Relaxed point defects in AgCd2AlTe4 (I-4)

Each is one defect in a periodic cell, named by the atoms that it adds and removes. Nearby atoms may have rearranged, and its site needn't be the most stable one. Unless it was free, the lattice is the bulk crystal's, which may come from another functional.

One Te vacancy (Ag6Al6Cd12Te23, charge +2), relaxed in r2SCAN:
47
Lattice="3.204 -9.6119 -6.4135 3.204 9.6119 -6.4135 9.6119 -3.204 6.4135" pbc="T T T"
Cd 6.374 -3.234 -9.681
Te 8.201 -1.633 -8.129
Te 4.657 1.562 -8.119
Te 4.703 -4.856 -8.046
Cd 6.093 -0.425 -6.86
Cd 6.339 -6.409 -6.352
Ag 9.61 -3.314 -6.411
Ag 3.249 -3.138 -6.398
Te 4.831 -8.16 -4.767
Te 14.359 -4.705 -4.788
Te 11.334 -1.8 -4.848
Te 4.863 4.665 -4.844
Te 7.938 -4.719 -4.745
Te 4.895 -1.643 -4.704
Cd 3.217 -6.396 -3.254
Al 6.393 -9.595 -3.245
Cd 9.614 -6.407 -3.155
Al 12.82 -3.254 -3.239
Al 6.442 -3.194 -3.234
Cd 3.138 0.067 -3.214
Cd 10.079 -0.424 -2.806
Al 5.999 3.674 -2.782
Te 7.92 -8.166 -1.657
Te 4.88 -4.676 -1.7
Te 1.495 -1.671 -1.67
Te 8.011 4.748 -1.667
Te 11.357 -11.139 -1.64
Te 11.326 -4.713 -1.632
Te 7.88 -1.659 -1.623
Te 4.908 1.684 -1.603
Te 11.347 1.738 -1.627
Ag 6.787 -6.073 -0.408
Cd 9.675 -9.608 0.015
Cd 9.56 -3.257 0.048
Cd 3.216 -3.147 -0.006
Ag 12.73 -0.059 -0.017
Ag 6.439 0.031 0.039
Cd 9.588 3.146 0.095
Te 11.17 -7.869 1.624
Te 11.085 -1.481 1.649
Te 4.722 -1.449 1.618
Te 8.028 -4.95 1.712
Te 8.063 1.482 1.706
Al 9.654 -6.414 3.181
Cd 6.434 -3.078 3.158
Al 9.619 0.021 3.24
Ag 9.611 -3.235 6.383

One Te vacancy (Ag6Al6Cd12Te23, charge -2), relaxed in r2SCAN:
47
Lattice="3.204 -9.6119 -6.4135 3.204 9.6119 -6.4135 9.6119 -3.204 6.4135" pbc="T T T"
Cd 6.485 -3.327 -9.598
Al 9.671 -0.131 -9.632
Cd 6.332 3.184 -9.588
Te 8.172 -1.597 -8.052
Te 4.659 -4.91 -8.022
Te 4.785 1.454 -7.949
Cd 7.356 0.786 -6.608
Cd 12.853 -0.154 -6.353
Ag 9.379 2.715 -6.415
Cd 6.341 6.226 -6.394
Ag 3.248 9.521 -6.422
Cd 6.359 -6.408 -6.294
Ag 3.37 -3.04 -6.28
Ag 9.663 -3.007 -6.12
Te 5.174 -1.504 -4.831
Te 4.869 -8.203 -4.689
Te 14.411 -4.777 -4.708
Te 7.924 -4.685 -4.688
Te 4.908 4.461 -4.689
Te 11.348 -1.586 -4.498
Cd 8.415 1.685 -4.008
Cd 3.275 -0.108 -3.267
Cd 9.699 -6.407 -3.226
Al 12.888 -3.203 -3.193
Al 12.731 3.092 -3.228
Cd 9.563 6.269 -3.193
Al 6.39 -3.129 -3.145
Al 6.508 3.108 -2.908
Te 11.084 1.549 -1.909
Te 7.998 -1.577 -1.818
Te 11.351 -11.244 -1.69
Te 8.022 -8.201 -1.721
Te 1.483 -1.793 -1.704
Te 4.955 -4.821 -1.633
Te 11.373 -4.739 -1.616
Te 4.809 1.621 -1.51
Te 7.842 4.859 -1.395
Cd 9.438 -3.231 -0.091
Ag 12.674 -0.004 -0.113
Cd 9.706 3.167 -0.057
Ag 6.456 -0.122 -0.047
Te 7.925 -5.117 1.547
Te 11.183 -7.87 1.596
Te 4.74 -1.612 1.593
Te 11.1 -1.597 1.628
Te 8.125 1.433 1.617
Al 9.633 -0.06 3.197

One Te vacancy (Ag6Al6Cd12Te23, charge +1, atomic moments summing to 0.5 μB), relaxed in r2SCAN:
47
Lattice="3.204 -9.6119 -6.4135 3.204 9.6119 -6.4135 9.6119 -3.204 6.4135" pbc="T T T"
Cd 6.437 -3.297 -9.745
Te 8.206 -1.608 -8.137
Te 4.633 1.56 -8.143
Te 4.736 -4.863 -8.037
Cd 6.069 -0.436 -6.878
Ag 9.561 -3.582 -6.662
Cd 6.383 -6.499 -6.376
Ag 3.266 -3.166 -6.388
Cd 12.835 -0.052 -6.36
Cd 6.368 6.467 -6.353
Te 11.244 -1.913 -4.933
Te 4.913 4.608 -4.853
Te 14.379 -4.722 -4.773
Te 4.819 -8.153 -4.74
Te 7.938 -4.749 -4.724
Te 4.893 -1.641 -4.699
Al 12.808 -3.255 -3.28
Al 6.409 -9.578 -3.238
Cd 3.229 -6.371 -3.222
Al 6.456 -3.187 -3.234
Cd 3.174 0.115 -3.158
Cd 9.643 -6.41 -3.143
Cd 10.082 -0.434 -2.893
Al 5.562 4.201 -2.296
Te 8.134 4.6 -1.834
Te 4.88 -4.633 -1.68
Te 1.507 -1.674 -1.689
Te 11.343 1.71 -1.667
Te 11.383 -11.112 -1.62
Te 7.934 -8.154 -1.638
Te 11.356 -4.712 -1.624
Te 7.894 -1.642 -1.631
Te 4.951 1.693 -1.633
Ag 6.797 -6.043 -0.409
Cd 9.591 -3.227 0.035
Ag 6.421 0.046 0.029
Ag 12.737 -0.037 -0.019
Ag 12.828 6.361 -0.029
Cd 9.598 3.164 0.08
Te 11.157 -7.892 1.621
Te 4.738 -1.445 1.638
Te 8.059 -4.913 1.698
Te 11.1 -1.471 1.661
Te 8.078 1.481 1.699
Al 9.652 -6.411 3.172
Cd 6.449 -3.063 3.215
Al 9.637 0.043 3.249

One Te vacancy (Ag6Al6Cd12Te23, charge -1, atomic moments summing to 0.5 μB), relaxed in r2SCAN:
47
Lattice="3.204 -9.6119 -6.4135 3.204 9.6119 -6.4135 9.6119 -3.204 6.4135" pbc="T T T"
Cd 6.461 -3.275 -9.557
Al 9.652 -0.102 -9.621
Cd 6.348 3.184 -9.61
Te 4.681 -4.92 -8.016
Te 8.182 -1.564 -8.001
Te 4.816 1.459 -7.945
Cd 7.212 0.632 -6.354
Ag 9.318 2.758 -6.385
Cd 6.352 6.295 -6.415
Ag 3.249 9.531 -6.425
Cd 6.408 -6.436 -6.338
Ag 3.376 -3.064 -6.286
Cd 12.847 -0.164 -6.328
Ag 9.701 -3.091 -6.178
Te 5.187 -1.528 -4.836
Te 4.883 -8.195 -4.717
Te 14.408 -4.763 -4.718
Te 7.941 -4.712 -4.699
Te 4.87 4.525 -4.749
Te 11.324 -1.631 -4.519
Cd 8.635 1.625 -3.859
Cd 3.267 -0.116 -3.3
Al 12.725 3.115 -3.26
Cd 9.659 -6.418 -3.166
Al 12.887 -3.212 -3.175
Cd 9.6 6.324 -3.232
Al 6.426 -3.152 -3.147
Al 6.433 3.185 -3.034
Te 11.053 1.561 -1.932
Te 8.012 -1.569 -1.833
Te 11.347 -11.225 -1.679
Te 1.468 -1.773 -1.728
Te 7.949 -8.198 -1.638
Te 4.935 -4.812 -1.631
Te 11.381 -4.751 -1.603
Te 4.878 1.611 -1.603
Te 7.868 4.802 -1.512
Cd 9.465 -3.218 -0.106
Ag 6.479 -0.115 -0.055
Ag 12.661 -0.06 -0.139
Cd 9.679 3.15 -0.007
Te 7.922 -5.092 1.529
Te 11.179 -7.871 1.599
Te 4.734 -1.566 1.597
Te 11.093 -1.587 1.629
Te 8.091 1.439 1.654
Al 9.632 -0.05 3.206

One Te vacancy (Ag6Al6Cd12Te23, charge -3, atomic moments summing to 0.5 μB), relaxed in r2SCAN:
47
Lattice="3.204 -9.6119 -6.4135 3.204 9.6119 -6.4135 9.6119 -3.204 6.4135" pbc="T T T"
Cd 6.497 -3.278 -9.606
Al 9.634 -0.142 -9.605
Cd 6.301 3.149 -9.506
Te 4.648 -4.894 -8.033
Te 8.085 -1.512 -8.008
Te 4.701 1.392 -7.965
Cd 7.379 1.065 -6.583
Ag 9.524 2.798 -6.378
Cd 6.348 6.223 -6.387
Ag 3.236 9.526 -6.391
Cd 6.336 -6.418 -6.311
Ag 3.304 -3.074 -6.277
Ag 9.642 -3.106 -6.295
Cd 12.804 -0.164 -6.322
Te 5.119 -1.541 -4.842
Te 4.852 -8.194 -4.667
Te 14.357 -4.756 -4.712
Te 7.901 -4.682 -4.713
Te 4.924 4.5 -4.663
Te 11.22 -1.633 -4.575
Cd 8.739 1.558 -3.96
Cd 9.669 -6.418 -3.255
Al 12.793 -3.184 -3.23
Al 6.362 -3.128 -3.156
Cd 3.288 -0.096 -3.249
Al 12.759 3.121 -3.193
Cd 9.558 6.258 -3.159
Al 6.556 2.868 -3.115
Te 7.985 -1.574 -1.832
Te 11.193 1.566 -1.813
Te 11.34 -11.23 -1.667
Te 8.022 -8.206 -1.734
Te 1.502 -1.764 -1.678
Te 4.971 -4.823 -1.619
Te 11.328 -4.753 -1.634
Te 4.803 1.612 -1.506
Te 7.811 4.724 -1.522
Cd 9.473 -3.171 -0.08
Ag 12.789 0.046 -0.073
Cd 9.698 3.184 -0.065
Ag 6.441 -0.139 -0.043
Te 11.161 -7.907 1.64
Te 8.009 -5.042 1.581
Te 4.732 -1.613 1.626
Te 11.132 -1.552 1.644
Te 8.123 1.425 1.606
Al 9.627 -0.054 3.204

One Al vacancy (Ag6Al5Cd12Te24, charge -3), relaxed in r2SCAN:
47
Lattice="3.204 -9.6119 -6.4135 3.204 9.6119 -6.4135 9.6119 -3.204 6.4135" pbc="T T T"
Cd 6.493 -3.294 -9.77
Al 9.622 -0.045 -9.621
Cd 6.403 3.204 -9.536
Te 4.714 -4.878 -8.066
Te 8.137 -1.572 -8.084
Te 4.69 1.509 -7.992
Cd 6.467 -6.559 -6.487
Ag 9.73 -3.288 -6.481
Ag 3.216 -3.204 -6.415
Cd 12.807 -0.016 -6.415
Ag 9.537 3.081 -6.361
Ag 3.255 3.346 -6.354
Cd 6.585 0.035 -6.344
Cd 6.238 6.357 -6.324
Te 7.907 -4.69 -4.794
Te 4.885 -1.703 -4.762
Te 4.864 -8.126 -4.715
Te 14.348 -4.685 -4.732
Te 11.291 -1.73 -4.742
Te 7.835 1.791 -4.67
Te 4.982 4.597 -4.66
Cd 9.542 0.096 -3.354
Cd 9.628 -6.408 -3.283
Al 6.392 -3.209 -3.207
Al 12.847 -3.18 -3.189
Al 12.771 3.211 -3.213
Cd 3.298 0.082 -3.066
Cd 9.509 6.336 -3.052
Te 5.005 1.788 -1.755
Te 7.802 4.611 -1.765
Te 11.341 -11.117 -1.679
Te 7.913 -8.075 -1.679
Te 11.315 -4.719 -1.661
Te 1.475 -1.668 -1.694
Te 7.89 -1.66 -1.672
Te 11.304 1.677 -1.671
Te 4.912 -4.701 -1.602
Ag 6.271 0.052 -0.067
Cd 9.556 3.355 -0.094
Cd 9.579 -3.173 0.019
Ag -0.001 -0.001 -0.001
Te 8.048 -4.92 1.64
Te 8.105 1.481 1.588
Te 11.137 -7.901 1.667
Te 4.734 -1.514 1.653
Te 11.156 -1.478 1.652
Al 9.632 0.036 3.182

One interstitial Te atom (Ag6Al6Cd12Te25, charge -2), relaxed in r2SCAN:
49
Lattice="3.204 -9.6119 -6.4135 3.204 9.6119 -6.4135 9.6119 -3.204 6.4135" pbc="T T T"
Cd 6.325 -3.203 -9.597
Al 9.498 -0.001 -9.576
Cd 6.34 3.146 -9.588
Te 4.608 -4.939 -8.141
Te 8.037 -1.531 -8.019
Te 4.607 1.514 -8.041
Cd 6.304 -6.514 -6.598
Ag 9.681 -3.287 -6.558
Cd 12.746 -0.072 -6.378
Ag 9.556 3.288 -6.38
Cd 6.452 6.375 -6.373
Cd 6.304 -0.009 -6.345
Ag 3.129 3.091 -6.234
Te 4.624 -1.929 -5.112
Te 7.836 -4.753 -5.03
Te 4.84 -8.112 -4.751
Te 14.326 -4.644 -4.764
Te 7.865 1.765 -4.787
Te 11.188 -1.772 -4.75
Te 4.875 4.718 -4.719
Te 11.389 -7.432 -4.21
Te 2.19 1.509 -4.156
Al 6.217 -3.329 -3.597
Al 12.749 -3.225 -3.194
Cd 9.405 -0.119 -3.184
Al 6.454 3.288 -3.151
Cd 9.193 -6.185 -3.072
Al 12.727 3.012 -3.037
Cd 3.797 -0.394 -2.899
Te 7.364 -1.675 -2.124
Te 8.078 4.905 -1.892
Te 4.884 -4.757 -1.753
Te 7.775 -8.125 -1.563
Te 11.101 -4.565 -1.618
Te 1.501 -1.799 -1.619
Te 11.399 -11.083 -1.533
Te 11.168 1.501 -1.501
Te 5.154 1.701 -1.481
Ag 12.452 -6.57 -0.28
Ag 0.058 -0.06 -0.007
Cd 9.449 3.292 -0.042
Cd 10.179 -3.28 0.636
Ag 6.388 0.754 0.74
Te 8.566 -1.039 0.78
Te 4.637 -1.323 1.628
Te 11.051 -7.977 1.708
Te 8.189 -5.078 1.728
Cd 6.843 -2.775 2.778
Al 9.623 -0.139 3.007

One interstitial Te atom (Ag6Al6Cd12Te25, charge -1, atomic moments summing to 0.6 μB), loosely relaxed in r2SCAN:
49
Lattice="3.204 -9.6119 -6.4135 3.204 9.6119 -6.4135 9.6119 -3.204 6.4135" pbc="T T T"
Cd 6.387 -3.216 -9.621
Al 9.542 -0.013 -9.61
Cd 6.328 3.156 -9.641
Te 4.675 -4.942 -8.132
Te 4.633 1.512 -8.072
Te 8.074 -1.536 -8.049
Cd 6.336 -6.619 -6.624
Ag 9.625 -3.214 -6.441
Cd 6.355 0.01 -6.398
Ag 9.531 3.283 -6.362
Cd 6.453 6.346 -6.376
Te 7.776 -4.775 -5.06
Te 4.756 -1.863 -5.001
Te 4.837 -8.155 -4.777
Te 14.354 -4.662 -4.755
Te 11.273 -1.732 -4.784
Te 7.916 1.689 -4.742
Te 4.896 4.659 -4.724
Te 11.235 -7.385 -4.114
Al 6.261 -3.356 -3.516
Al 12.764 -3.225 -3.213
Al 12.758 3.127 -3.163
Al 6.416 3.164 -3.167
Cd 9.464 -0.164 -3.149
Cd 9.094 -6.016 -2.957
Cd 3.542 -0.396 -2.962
Te 7.719 -2.017 -1.947
Te 11.362 -11.109 -1.689
Te 4.856 -4.786 -1.747
Te 7.918 4.737 -1.682
Te 7.753 -8.109 -1.564
Te 11.178 -4.568 -1.572
Te 1.467 -1.796 -1.579
Te 11.25 1.609 -1.617
Te 5.122 1.526 -1.538
Ag 12.618 -6.502 -0.236
Cd 9.602 -9.637 -0.042
Ag 12.771 -0.067 0.075
Cd 9.53 3.194 0.072
Cd 9.816 -3.057 0.378
Te 8.855 -0.361 0.639
Ag 6.317 0.655 0.782
Te 11.086 -7.917 1.636
Te 8.103 -4.925 1.679
Te 4.716 -1.444 1.673
Te 11.695 -1.699 2.082
Al 9.696 -0.088 3.053
Cd 6.442 -3.165 3.203
Ag 9.597 -3.213 6.36

One interstitial Ag atom (Ag7Al6Cd12Te24, charge +1), relaxed in r2SCAN:
49
Lattice="3.204 -9.6119 -6.4135 3.204 9.6119 -6.4135 9.6119 -3.204 6.4135" pbc="T T T"
Cd 6.474 -3.216 -9.608
Al 9.613 -0.012 -9.606
Te 4.712 1.552 -8.067
Te 4.787 -5.014 -8.029
Te 8.12 -1.519 -8.045
Ag 9.619 -3.185 -6.421
Cd 6.391 0.002 -6.397
Ag 3.211 3.2 -6.427
Ag 9.583 3.18 -6.436
Cd 6.524 -6.521 -6.251
Te 7.96 -4.654 -4.752
Te 14.383 -4.614 -4.786
Te 4.858 -1.755 -4.809
Te 11.277 -1.686 -4.779
Te 7.923 1.719 -4.762
Te 4.883 4.682 -4.778
Te 4.849 -8.15 -4.719
Cd 3.189 -6.357 -3.213
Cd 9.57 -6.391 -3.182
Ag 12.819 -6.418 -3.209
Al 6.382 -3.199 -3.214
Al 12.814 -3.12 -3.214
Cd 3.213 -0.04 -3.234
Cd 9.623 0.038 -3.217
Al 6.413 3.213 -3.214
Cd 9.596 6.387 -3.188
Te 11.301 -11.142 -1.651
Te 4.925 -4.728 -1.653
Te 1.517 -1.706 -1.67
Te 7.907 -1.671 -1.695
Te 4.893 1.687 -1.693
Te 11.35 1.676 -1.654
Te 7.894 -8.086 -1.647
Te 11.25 -4.585 -1.623
Te 7.879 4.727 -1.63
Ag 12.816 -6.405 -0.162
Ag 6.287 -0.089 -0.126
Ag 0.108 0.062 -0.121
Cd 9.618 -9.587 0.015
Cd 3.223 -3.209 0.011
Cd 9.617 3.195 -0.034
Cd 9.459 -3.125 0.144
Te 11.165 -7.852 1.607
Te 11.161 -1.49 1.647
Te 8.033 1.4 1.62
Te 8.03 -4.968 1.671
Te 4.736 -1.492 1.672
Al 9.625 -6.413 3.19
Al 9.62 -0.056 3.211

Te in place of one Ag atom (Ag5Al6Cd12Te25, charge +3), loosely relaxed in r2SCAN:
48
Lattice="3.204 -9.6119 -6.4135 3.204 9.6119 -6.4135 9.6119 -3.204 6.4135" pbc="T T T"
Al 9.66 -0.113 -9.559
Cd 6.543 -3.294 -9.537
Cd 6.272 3.294 -9.533
Te 4.67 -4.845 -8.064
Te 8.111 -1.528 -8.019
Te 4.704 1.516 -8.036
Cd 6.486 -6.331 -6.551
Ag 9.551 -3.248 -6.389
Cd 6.4 -0.004 -6.351
Ag 9.602 3.183 -6.417
Te 3.201 9.579 -6.4
Cd 12.668 0.097 -6.287
Cd 6.512 6.295 -6.288
Te 4.854 -1.74 -4.763
Te 11.224 -1.736 -4.775
Te 7.951 1.718 -4.762
Te 4.87 4.634 -4.77
Te 4.966 -8.027 -4.679
Te 14.243 -4.808 -4.654
Te 7.893 -4.716 -4.742
Cd 3.325 0.128 -3.296
Al 12.731 3.175 -3.257
Cd 9.555 6.303 -3.274
Cd 9.623 -6.382 -3.231
Al 6.394 -3.192 -3.202
Al 12.75 -3.092 -3.156
Cd 9.572 -0.004 -3.2
Al 6.438 3.193 -3.216
Te 11.189 -10.994 -1.731
Te 7.881 -8.059 -1.7
Te 4.924 -4.759 -1.667
Te 11.347 -4.736 -1.686
Te 1.65 -1.771 -1.737
Te 7.889 -1.689 -1.651
Te 11.352 1.641 -1.663
Te 4.983 1.666 -1.633
Te 7.863 4.754 -1.636
Cd 9.546 3.113 -0.136
Ag 12.805 -6.376 -0.016
Cd 9.613 -3.21 -0.046
Ag 6.465 -0.004 -0.003
Ag 12.809 -0.026 -0.004
Te 11.137 -7.844 1.63
Te 8.082 -4.919 1.608
Te 4.774 -1.471 1.635
Te 11.134 -1.51 1.627
Te 8.089 1.493 1.659
Al 9.699 0.048 3.137

Te in place of one Ag atom (Ag5Al6Cd12Te25, charge +1), loosely relaxed in r2SCAN:
48
Lattice="3.204 -9.6119 -6.4135 3.204 9.6119 -6.4135 9.6119 -3.204 6.4135" pbc="T T T"
Al 9.713 -0.112 -9.566
Cd 6.581 -3.35 -9.549
Cd 6.315 3.321 -9.456
Te 4.684 -4.894 -8.084
Te 8.152 -1.553 -8.039
Te 4.696 1.493 -8.022
Cd 6.476 -6.405 -6.529
Ag 9.58 3.183 -6.457
Ag 9.6 -3.267 -6.393
Cd 6.423 -0.023 -6.382
Cd 12.762 0.002 -6.373
Ag 3.205 3.203 -6.41
Te 15.536 -2.594 -5.797
Te 7.927 -4.738 -4.76
Te 4.894 -1.761 -4.789
Te 11.283 -1.775 -4.775
Te 7.969 1.691 -4.772
Te 4.946 4.662 -4.824
Te 14.258 -4.848 -4.581
Te 5.056 -7.929 -4.498
Cd 9.574 6.263 -3.364
Cd 9.64 -6.426 -3.221
Al 6.42 -3.21 -3.219
Cd 3.188 -0.098 -3.226
Cd 9.63 -0.027 -3.218
Al 6.427 3.164 -3.242
Al 12.759 -3.189 -3.128
Te 11.145 -11.009 -1.895
Te 7.9 -8.078 -1.66
Te 1.405 -1.65 -1.696
Te 7.897 -1.67 -1.671
Te 4.927 1.623 -1.713
Te 11.398 1.64 -1.722
Te 7.88 4.729 -1.683
Te 4.937 -4.671 -1.609
Te 11.289 -4.746 -1.616
Cd 9.639 3.15 -0.182
Cd 3.141 -3.122 -0.091
Ag 12.82 -6.411 -0.019
Cd 9.572 -3.19 0.003
Ag 6.438 0.025 -0.012
Te 11.174 -7.939 1.598
Te 8.111 -5.001 1.586
Te 4.748 -1.5 1.591
Te 11.173 -1.522 1.62
Te 8.138 1.531 1.589
Al 9.688 -6.426 3.147
Al 9.679 0.019 3.095

Te in place of one Ag atom (Ag5Al6Cd12Te25, charge +2, atomic moments summing to 0.6 μB), loosely relaxed in r2SCAN:
48
Lattice="3.204 -9.6119 -6.4135 3.204 9.6119 -6.4135 9.6119 -3.204 6.4135" pbc="T T T"
Al 9.677 -0.064 -9.553
Cd 6.493 -3.299 -9.506
Cd 6.238 3.349 -9.503
Te 4.645 -4.884 -8.048
Te 8.126 -1.524 -8.034
Te 4.685 1.523 -8.03
Cd 6.463 -6.355 -6.533
Ag 9.569 -3.244 -6.384
Cd 6.414 0.001 -6.379
Cd 12.799 -0.036 -6.386
Ag 9.612 3.152 -6.442
Cd 6.464 6.354 -6.384
Te 3.482 9.268 -6.03
Te 7.898 -4.717 -4.753
Te 4.865 -1.733 -4.793
Te 11.238 -1.718 -4.774
Te 7.936 1.734 -4.77
Te 4.872 4.691 -4.78
Te 4.973 -7.958 -4.586
Te 14.156 -4.854 -4.562
Cd 3.301 0.142 -3.349
Al 12.731 3.19 -3.303
Cd 9.61 -6.396 -3.222
Al 6.391 -3.188 -3.221
Cd 9.58 0.018 -3.214
Al 6.426 3.229 -3.233
Al 12.708 -3.101 -3.129
Te 1.665 -1.777 -1.873
Te 11.302 -11.118 -1.713
Te 7.938 -8.097 -1.65
Te 4.948 -4.756 -1.661
Te 7.877 -1.668 -1.675
Te 4.963 1.685 -1.67
Te 11.346 1.673 -1.679
Te 7.872 4.786 -1.674
Te 11.297 -4.728 -1.645
Cd 9.533 3.145 -0.146
Ag 12.794 -6.385 -0.016
Cd 9.575 -3.187 -0.022
Ag 6.438 0.011 -0.018
Ag 12.811 0.016 -0.009
Te 11.108 -7.873 1.596
Te 8.04 -4.913 1.594
Te 4.734 -1.455 1.61
Te 11.115 -1.461 1.6
Te 8.076 1.508 1.637
Cd 6.385 -3.215 3.145
Al 9.624 0.022 3.158

Ag in place of one Te atom (Ag7Al6Cd12Te23, charge +3), relaxed in r2SCAN:
48
Lattice="3.204 -9.6119 -6.4135 3.204 9.6119 -6.4135 9.6119 -3.204 6.4135" pbc="T T T"
Cd 6.462 -3.188 -9.744
Te 8.27 -1.621 -8.163
Te 4.75 -4.785 -8.105
Te 4.687 1.561 -8.123
Cd 6.147 -0.432 -6.915
Ag 9.672 -3.357 -6.511
Cd 6.139 -6.253 -6.176
Te 11.356 -1.815 -4.909
Te 4.924 4.695 -4.904
Te 8.002 -4.699 -4.794
Te 14.387 -4.694 -4.805
Te 4.851 -1.754 -4.831
Te 4.785 -8.182 -4.75
Al 6.441 -9.559 -3.269
Al 6.492 -3.209 -3.287
Al 12.86 -3.22 -3.277
Cd 3.23 -6.375 -3.229
Cd 9.614 -6.405 -3.17
Cd 3.036 0.166 -3.178
Cd 10.17 -0.388 -2.877
Al 6.055 3.778 -2.814
Ag 5.813 -0.339 -2.705
Te 7.943 -8.139 -1.664
Te 4.929 -4.647 -1.73
Te 11.3 -4.642 -1.697
Te 1.518 -1.658 -1.672
Te 8.115 4.77 -1.744
Te 11.395 -11.085 -1.65
Te 8.023 -1.728 -1.642
Te 11.378 1.757 -1.639
Te 4.84 1.924 -1.498
Ag 6.812 -6.049 -0.419
Ag 12.679 -6.438 -0.16
Ag 12.795 -0.024 -0.064
Cd 9.685 -9.589 0.009
Cd 3.286 -3.112 -0.03
Ag 6.525 0.08 -0.027
Cd 9.622 3.17 0.074
Cd 9.691 -3.312 0.19
Te 11.175 -7.87 1.642
Te 4.776 -1.379 1.561
Te 11.122 -1.376 1.625
Te 8.027 -4.935 1.717
Te 8.085 1.527 1.684
Cd 6.486 -2.98 3.118
Al 9.668 -6.388 3.172
Al 9.626 0.083 3.236
Ag 9.6 -3.231 6.338

Ag in place of one Te atom (Ag7Al6Cd12Te23, charge -3), relaxed in r2SCAN:
48
Lattice="3.204 -9.6119 -6.4135 3.204 9.6119 -6.4135 9.6119 -3.204 6.4135" pbc="T T T"
Cd 6.491 -3.288 -9.661
Al 9.628 -0.077 -9.645
Cd 6.265 3.112 -9.534
Te 4.676 -4.886 -8.06
Te 8.067 -1.488 -8.12
Te 4.784 1.391 -7.866
Cd 7.581 1.116 -6.585
Ag 9.482 3.095 -6.5
Cd 6.422 -6.428 -6.403
Cd 12.815 -0.065 -6.376
Cd 6.273 6.348 -6.357
Ag 3.282 -3.129 -6.315
Ag 9.522 -2.838 -6.094
Te 5.04 -1.596 -4.823
Te 4.877 -8.124 -4.723
Te 7.884 -4.677 -4.696
Te 14.398 -4.742 -4.741
Te 4.871 4.533 -4.748
Te 11.423 -1.583 -4.488
Cd 8.296 -0.744 -4.398
Ag 8.598 1.943 -4.106
Cd 9.692 -6.437 -3.266
Cd 3.304 -0.038 -3.228
Al 12.715 3.119 -3.167
Al 6.261 -3.2 -3.143
Al 12.927 -3.207 -3.148
Al 6.74 3.2 -3.14
Cd 9.513 6.346 -3.126
Te 11.039 1.6 -1.898
Te 11.338 -11.146 -1.695
Te 7.97 -8.118 -1.721
Te 4.791 -4.755 -1.657
Te 11.35 -4.76 -1.652
Te 1.453 -1.698 -1.706
Te 4.932 1.724 -1.652
Te 7.876 -1.83 -1.602
Te 7.764 4.996 -1.353
Ag 12.691 0.075 -0.206
Ag 6.414 -0.023 -0.097
Cd 9.657 3.284 -0.121
Ag 0.012 -0.004 -0.002
Cd 9.547 -3.326 0.063
Te 4.743 -1.529 1.598
Te 11.152 -1.529 1.622
Te 8.153 1.462 1.558
Te 11.142 -7.876 1.656
Te 7.93 -5.038 1.665
Al 9.644 -0.015 3.163

Ag in place of one Te atom (Ag7Al6Cd12Te23, charge +2, atomic moments summing to 0.5 μB), relaxed in r2SCAN:
48
Lattice="3.204 -9.6119 -6.4135 3.204 9.6119 -6.4135 9.6119 -3.204 6.4135" pbc="T T T"
Cd 6.498 -3.223 -9.795
Te 8.273 -1.589 -8.165
Te 4.788 -4.805 -8.099
Te 4.669 1.58 -8.139
Cd 6.119 -0.432 -6.933
Ag 9.65 -3.544 -6.7
Cd 12.853 -0.029 -6.39
Cd 6.238 -6.357 -6.232
Te 11.277 -1.887 -4.963
Te 4.852 -1.788 -4.859
Te 4.973 4.673 -4.884
Te 8.019 -4.727 -4.78
Te 14.399 -4.687 -4.788
Te 4.791 -8.169 -4.731
Al 6.458 -9.549 -3.269
Al 6.508 -3.211 -3.3
Al 12.848 -3.202 -3.305
Cd 3.25 -6.354 -3.213
Cd 9.652 -6.409 -3.163
Cd 3.038 0.21 -3.125
Cd 10.169 -0.39 -2.924
Ag 5.765 -0.435 -2.673
Al 5.671 4.316 -2.356
Te 8.221 4.643 -1.879
Te 7.957 -8.127 -1.656
Te 4.925 -4.607 -1.721
Te 11.339 -4.644 -1.689
Te 1.514 -1.67 -1.693
Te 11.378 1.736 -1.656
Te 11.423 -11.064 -1.639
Te 8.04 -1.728 -1.646
Te 4.859 1.903 -1.558
Ag 6.814 -6.026 -0.434
Ag 12.678 -6.496 -0.17
Cd 3.239 -3.104 0.022
Ag 12.821 0.013 -0.036
Ag 6.496 0.113 -0.04
Cd 9.633 3.204 0.068
Cd 9.707 -3.307 0.173
Te 11.154 -7.902 1.634
Te 4.795 -1.378 1.579
Te 11.128 -1.375 1.617
Te 8.044 -4.918 1.703
Te 8.106 1.527 1.67
Al 9.657 -6.398 3.16
Cd 6.491 -2.979 3.176
Al 9.651 0.097 3.234
Ag 9.621 -3.238 6.346

Ag in place of one Te atom (Ag7Al6Cd12Te23, charge -2, atomic moments summing to 0.5 μB), relaxed in r2SCAN:
48
Lattice="3.204 -9.6119 -6.4135 3.204 9.6119 -6.4135 9.6119 -3.204 6.4135" pbc="T T T"
Al 9.654 -0.137 -9.693
Cd 6.328 -3.216 -9.624
Cd 6.286 3.184 -9.585
Te 8.138 -1.593 -8.13
Te 4.612 -4.89 -8.024
Te 4.705 1.438 -7.997
Cd 7.439 0.942 -6.976
Ag 9.427 2.899 -6.75
Cd 6.357 -6.411 -6.364
Cd 12.811 -0.068 -6.385
Cd 6.268 6.28 -6.391
Ag 3.336 -3.026 -6.269
Ag 3.231 3.097 -6.313
Ag 9.586 -3.06 -6.247
Te 5.163 -1.447 -4.913
Te 4.864 -8.165 -4.707
Te 7.881 -4.667 -4.731
Te 14.318 -4.649 -4.739
Te 11.255 -1.604 -4.618
Ag 7.996 2.033 -4.609
Te 4.819 4.637 -4.626
Cd 9.679 -6.386 -3.298
Al 6.307 -3.103 -3.255
Cd 3.328 -0.082 -3.262
Al 12.781 -3.16 -3.181
Cd 9.335 0.231 -3.19
Al 12.759 3.133 -3.202
Cd 9.544 6.277 -3.195
Al 6.512 3.154 -3.067
Te 8.028 -8.188 -1.817
Te 11.299 -11.21 -1.687
Te 4.857 -4.697 -1.726
Te 1.486 -1.706 -1.721
Te 11.319 -4.75 -1.634
Te 7.887 -1.766 -1.622
Te 11.393 1.622 -1.566
Te 4.851 1.676 -1.57
Te 7.84 4.829 -1.445
Ag 0.033 -0.029 -0.022
Ag 6.407 -0.037 -0.034
Cd 9.668 3.225 -0.028
Cd 9.458 -3.377 0.065
Te 11.147 -7.857 1.597
Te 7.861 -5.189 1.606
Te 4.743 -1.605 1.561
Te 8.135 1.444 1.597
Te 11.072 -1.62 1.671
Al 9.608 -0.05 3.205
